Relaxed structures: Si0.90625Ge0.09375/Si0.53125Ge0.46875 on Si0.5Ge0.5(110)

Each layer is strained to the substrate's lattice, and an alloy is one quasirandom cell.

Bulk Si0.90625Ge0.09375, strained in its (110) plane (3 Ge and 29 Si atoms), relaxed in r2SCAN+rVV10:
32
Lattice="7.8362 0 0 0 11.082 0 0 0 7.6481" pbc="T T T"
Si 7.834 0.002 0.964
Si 1.956 4.159 0.959
Si 5.88 4.152 0.964
Si 3.918 5.503 0.984
Si 7.835 5.523 0.961
Si 1.956 9.73 0.984
Si 5.881 9.707 0.961
Si 3.921 11.078 0.96
Si 5.877 8.283 2.845
Si 0 1.404 2.864
Si 3.918 1.403 2.864
Si 1.956 2.764 2.864
Si 5.88 2.757 2.868
Si 0.003 6.93 2.865
Si 3.915 6.928 2.865
Si 1.959 8.305 2.867
Si 0.022 0.023 4.772
Si 3.897 0.018 4.777
Si 1.956 4.159 4.777
Si 5.88 4.153 4.772
Si 3.921 5.508 4.752
Si 7.832 5.528 4.776
Si 1.956 9.731 4.752
Ge 5.881 9.711 4.775
Si 0.004 1.398 6.696
Si 3.914 1.398 6.696
Si 1.959 2.768 6.696
Si 5.877 2.762 6.692
Ge 3.941 6.909 6.696
Si 7.815 6.909 6.696
Ge 1.933 8.324 6.692
Si 5.902 8.304 6.715

A superlattice of the two layers (36 Ge and 92 Si atoms), relaxed in r2SCAN:
128
Lattice="7.8362 0 0 0 11.082 0 0 0 30.9043" pbc="T T T"
Si 1.959 4.162 0.951
Si 5.877 4.162 0.968
Si 0.001 5.513 0.976
Si 3.917 5.511 0.966
Si 1.959 9.728 1
Si 5.877 9.724 0.985
Si 0.001 11.072 0.987
Si 3.917 11.073 0.99
Si 5.878 8.28 2.845
Si 0.002 1.409 2.868
Si 3.916 1.409 2.873
Si 1.957 2.767 2.857
Si 5.879 2.757 2.866
Si 0.002 6.929 2.867
Si 3.915 6.929 2.855
Si 1.958 8.3 2.873
Si 3.922 5.507 4.744
Si 0.023 0.025 4.773
Si 3.896 0.019 4.779
Si 1.955 4.16 4.77
Si 5.88 4.152 4.77
Si 7.831 5.527 4.774
Si 1.956 9.731 4.753
Ge 5.881 9.713 4.774
Si 0.004 1.4 6.695
Si 3.914 1.4 6.695
Si 1.959 2.77 6.69
Si 5.877 2.763 6.69
Ge 3.942 6.907 6.691
Si 7.814 6.908 6.694
Ge 1.932 8.324 6.692
Si 5.903 8.304 6.713
Si 7.834 0.002 8.609
Si 1.956 4.159 8.602
Si 5.88 4.151 8.61
Si 3.918 5.502 8.631
Si 7.835 5.522 8.605
Si 1.956 9.73 8.631
Si 5.881 9.708 8.604
Si 3.921 11.079 8.604
Si 0.001 1.405 10.508
Si 3.917 1.404 10.506
Si 1.956 2.764 10.506
Si 5.88 2.757 10.516
Si 0.002 6.93 10.506
Si 3.916 6.928 10.513
Si 1.958 8.304 10.512
Si 5.878 8.282 10.484
Si 0.022 0.021 12.413
Si 3.897 0.013 12.411
Si 1.955 4.166 12.412
Si 5.88 4.157 12.418
Si 3.921 5.506 12.402
Si 7.832 5.528 12.413
Si 1.957 9.729 12.395
Ge 5.881 9.71 12.412
Si 0.005 1.421 14.314
Si 3.912 1.413 14.307
Si 1.963 2.765 14.312
Si 5.872 2.766 14.334
Si 7.814 6.912 14.323
Ge 1.935 8.315 14.333
Si 5.9 8.282 14.332
Ge 3.942 6.893 14.358
Ge 0.027 0.035 16.279
Ge 3.892 0.027 16.272
Ge 1.983 4.12 16.294
Si 5.854 4.112 16.283
Si 3.948 5.506 16.319
Ge 7.804 5.525 16.286
Si 1.955 9.7 16.275
Ge 5.882 9.681 16.264
Si 3.92 1.407 18.242
Si 7.833 1.415 18.244
Si 5.874 2.748 18.209
Si 0.001 6.899 18.248
Si 3.919 6.877 18.237
Ge 1.963 8.278 18.198
Si 1.961 2.745 18.268
Ge 5.874 8.277 18.263
Si 3.947 0.023 20.14
Si 7.807 0.024 20.142
Si 0.03 5.517 20.143
Si 1.96 4.153 20.164
Ge 5.876 4.157 20.161
Si 3.889 5.517 20.152
Ge 1.963 9.748 20.154
Si 5.874 9.746 20.155
Ge 3.919 1.414 22.094
Ge 7.835 1.42 22.099
Si 1.962 2.8 22.091
Si 5.873 2.801 22.143
Ge 0.001 6.901 22.096
Ge 3.918 6.88 22.125
Ge 1.964 8.335 22.143
Ge 5.873 8.335 22.084
Ge 0.031 0.023 24.111
Ge 3.888 0.022 24.111
Ge 1.986 4.122 24.096
Si 5.851 4.123 24.093
Si 3.946 5.515 24.107
Ge 7.806 5.516 24.11
Si 1.959 9.698 24.095
Ge 5.878 9.696 24.097
Si 5.873 2.749 26.013
Si 3.918 6.878 26.031
Ge 1.963 8.276 26.013
Si 3.919 1.413 26.064
Si 7.835 1.419 26.058
Si 1.962 2.749 26.074
Si 0.001 6.899 26.063
Ge 5.873 8.275 26.079
Si 3.89 5.517 27.946
Si 3.947 0.029 27.962
Si 7.808 0.028 27.956
Si 1.96 4.149 27.976
Ge 5.877 4.154 27.966
Si 0.029 5.518 27.959
Si 5.875 9.747 27.972
Ge 1.962 9.751 27.965
Ge 3.92 1.4 29.936
Ge 7.835 1.399 29.933
Si 1.959 2.803 29.92
Ge 0 6.897 29.92
Ge 3.917 6.894 29.911
Ge 5.876 8.356 29.92
Si 5.877 2.797 29.951
Ge 1.96 8.344 29.955
